Relaxed crystal structures

ZrAsTe (P4/nmm), relaxed in r2SCAN+rVV10:
{"group": "P4/nmm", "origin": 2, "cell": {"a": 3.96, "c": 8.524}, "sites": [["As", "2a", 0.75, 0.25, 0], ["Zr", "2c", 0.25, 0.25, 0.2357], ["Te", "2c", 0.25, 0.25, 0.6283]]}

GaZrTe (P-3m1), relaxed in r2SCAN+rVV10:
{"group": "P-3m1", "cell": {"a": 3.986, "c": 10.555}, "sites": [["Zr", "2c", 0, 0, 0.1849], ["Ga", "2d", "1/3", "2/3", -0.0302], ["Te", "2d", "1/3", "2/3", 0.3528]]}

ZrSiTe (P-3m1), relaxed in r2SCAN+rVV10:
{"group": "P-3m1", "cell": {"a": 3.93, "c": 10.436}, "sites": [["Zr", "2c", 0, 0, 0.17], ["Si", "2d", "1/3", "2/3", -0.0089], ["Te", "2d", "1/3", "2/3", 0.3475]]}

ZrTiTe (P4/nmm), relaxed in r2SCAN+rVV10:
{"group": "P4/nmm", "origin": 2, "cell": {"a": 3.719, "c": 10.054}, "sites": [["Ti", "2c", 0.25, 0.25, 0.0557], ["Zr", "2c", 0.25, 0.25, 0.7686], ["Te", "2c", 0.25, 0.25, 0.3566]]}

ZnZrTe (P-3m1), relaxed in r2SCAN+rVV10:
{"group": "P-3m1", "cell": {"a": 4.263, "c": 9.406}, "sites": [["Zr", "2c", 0, 0, 0.1737], ["Zn", "2d", "1/3", "2/3", -0.0076], ["Te", "2d", "1/3", "2/3", 0.3302]]}

AlZrTe (P-3m1), relaxed in r2SCAN+rVV10:
{"group": "P-3m1", "cell": {"a": 4.097, "c": 10.219}, "sites": [["Zr", "2c", 0, 0, 0.1857], ["Al", "2d", "1/3", "2/3", -0.0198], ["Te", "2d", "1/3", "2/3", 0.354]]}
